Relaxed structures: P6/mmm YSi2(10-10) on P42/mnm GeO2(100)

3 cells of YSi2(10-10) on 4 of GeO2(100), with [1-213] along [001]; the film is strained by +3.7% and +0.6% in the plane and −1.8% along its normal. The learned potential PET-MAD placed the film on the substrate, for up to three pairs of terminations. DFT then relaxed up to 6 Å on each side of the interface, with the rest of the substrate held and the rest of the film rigid, and the same atoms of each slab alone.

The interface (32 Ge, 64 O, 24 Si and 12 Y atoms), relaxed in r2SCAN+rVV10:
132
Lattice="-5.7505 0 0 -2.8753 -8.7991 0 0 0 46.08" pbc="T T F"
O -5.751 -7.196 7.09
O -2.876 -7.196 7.09
O -5.751 -2.797 7.09
O -2.876 -2.797 7.09
Ge -7.189 -6.675 8.062
Ge -4.314 -6.675 8.062
Ge -4.314 -2.275 8.062
Ge -1.438 -2.275 8.062
O -5.75 -5.596 8.833
O -2.875 -5.596 8.833
O -5.75 -1.196 8.833
O -2.875 -1.196 8.833
O -7.188 -7.876 9.447
O -4.313 -7.876 9.447
O -4.313 -3.476 9.447
O -1.438 -3.476 9.447
Ge -5.75 -8.797 10.261
Ge -2.875 -8.797 10.261
Ge -5.75 -4.397 10.261
Ge -2.875 -4.397 10.261
O -7.188 -5.254 11.105
O -4.312 -5.254 11.105
O -4.312 -0.855 11.105
O -1.437 -0.855 11.105
O -5.751 -7.454 11.613
O -2.875 -7.454 11.613
O -5.751 -3.055 11.613
O -2.875 -3.055 11.613
Ge -7.188 -6.599 12.464
Ge -4.313 -6.599 12.464
Ge -4.313 -2.2 12.464
Ge -1.438 -2.2 12.464
O -5.75 -5.744 13.319
O -2.875 -5.744 13.319
O -5.75 -1.344 13.319
O -2.875 -1.344 13.319
O -7.188 -7.943 13.808
O -4.313 -7.943 13.808
O -4.313 -3.544 13.808
O -1.438 -3.544 13.808
Ge -5.75 -4.4 14.664
Ge -2.875 -4.4 14.664
Ge -2.875 0 14.664
Ge 0 0 14.664
O -7.188 -5.255 15.519
O -4.313 -5.255 15.519
O -4.313 -0.856 15.519
O -1.438 -0.856 15.519
O -5.75 -7.455 16.008
O -2.875 -7.455 16.008
O -5.75 -3.055 16.008
O -2.875 -3.055 16.008
Ge -7.188 -6.599 16.863
Ge -4.313 -6.599 16.863
Ge -4.313 -2.2 16.863
Ge -1.438 -2.2 16.863
O -5.75 -5.744 17.719
O -2.875 -5.744 17.719
O -5.75 -1.344 17.719
O -2.875 -1.344 17.719
O -7.188 -7.943 18.207
O -4.313 -7.943 18.207
O -4.313 -3.544 18.207
O -1.438 -3.544 18.207
Ge -5.75 -4.4 19.063
Ge -2.875 -4.4 19.063
Ge -2.875 0 19.063
Ge 0 0 19.063
O -7.187 -5.257 19.908
O -4.312 -5.257 19.91
O -4.313 -0.865 19.915
O -1.437 -0.86 19.921
O -5.757 -7.471 20.426
O -2.864 -7.47 20.425
O -5.75 -3.07 20.436
O -2.873 -3.069 20.436
Ge -4.309 -6.577 21.247
Ge -7.186 -6.584 21.26
Ge -4.312 -2.194 21.265
Ge -1.436 -2.192 21.269
O -5.757 -5.705 22.09
O -2.865 -5.703 22.092
O -5.744 -1.301 22.114
O -2.88 -1.3 22.11
O -4.306 -7.823 22.642
O -7.184 -7.872 22.746
O -4.309 -3.443 22.706
O -1.434 -3.432 22.714
Ge -5.717 -8.791 23.477
Ge -2.905 -8.785 23.486
Ge -5.749 -4.398 23.518
Ge -2.873 -4.389 23.517
O -4.498 -6.824 25.904
O -7.561 -6.53 25.907
O -4.592 -2.454 26.042
O -1.527 -2.466 26.059
Y -1.569 -0.231 26.127
Si -3.225 -5.815 26.249
Si -5.96 -3.424 26.373
Si -4.453 -0.732 26.42
Y -6.093 -6.116 27.485
Y -3.103 -3.264 27.675
Si -3.328 -0.326 28.524
Si -3.193 -6.179 28.792
Si -6.013 -3.187 28.843
Si -7.468 -7.638 29.849
Si -1.692 -1.559 29.801
Si -4.609 -4.704 29.875
Y -4.588 -7.586 31.074
Y -1.731 -4.652 31.06
Y -4.593 -1.711 31.053
Si -7.482 -7.592 32.171
Si -4.606 -4.659 32.171
Si -1.731 -1.726 32.171
Si -3.17 -6.126 33.299
Si -6.045 -3.193 33.299
Si -3.17 -0.26 33.299
Y -6.046 -6.125 34.41
Y -3.171 -3.192 34.41
Y -0.295 -0.259 34.41
Si -3.169 -6.13 35.605
Si -6.045 -3.196 35.605
Si -3.169 -0.264 35.605
Si -7.473 -7.588 36.77
Si -4.597 -4.655 36.77
Si -1.722 -1.722 36.77
Y -4.609 -7.586 37.966
Y -1.734 -4.653 37.966
Y -4.609 -1.72 37.966
Si -7.491 -7.582 39.04
Si -4.615 -4.649 39.04
Si -1.74 -1.716 39.04

The strained slab of P6/mmm YSi2(10-10) alone (24 Si and 12 Y atoms), relaxed in r2SCAN+rVV10:
36
Lattice="-5.7505 0 0 -2.8753 -8.7991 0 0 0 25.92" pbc="T T F"
Si -3.163 -6.063 6.676
Si -6.039 -3.13 6.676
Si -3.164 -0.198 6.676
Y -6.037 -6.064 7.786
Y -3.162 -3.131 7.786
Y -0.286 -0.198 7.786
Si -3.158 -6.061 8.932
Si -6.033 -3.128 8.932
Si -3.158 -0.195 8.932
Si -7.478 -7.535 10.104
Si -4.603 -4.602 10.104
Si -1.728 -1.669 10.104
Y -4.601 -7.533 11.304
Y -1.726 -4.6 11.304
Y -4.601 -1.667 11.304
Si -7.475 -7.532 12.399
Si -4.6 -4.599 12.399
Si -1.724 -1.666 12.399
Si -3.163 -6.066 13.527
Si -6.038 -3.133 13.527
Si -3.163 -0.2 13.527
Y -6.039 -6.066 14.638
Y -3.164 -3.133 14.638
Y -0.289 -0.2 14.638
Si -3.162 -6.07 15.833
Si -6.038 -3.137 15.833
Si -3.162 -0.204 15.833
Si -7.466 -7.529 16.998
Si -4.591 -4.596 16.998
Si -1.715 -1.663 16.998
Y -4.602 -7.527 18.195
Y -1.727 -4.594 18.195
Y -4.602 -1.661 18.195
Si -7.484 -7.523 19.269
Si -4.609 -4.59 19.269
Si -1.733 -1.657 19.269
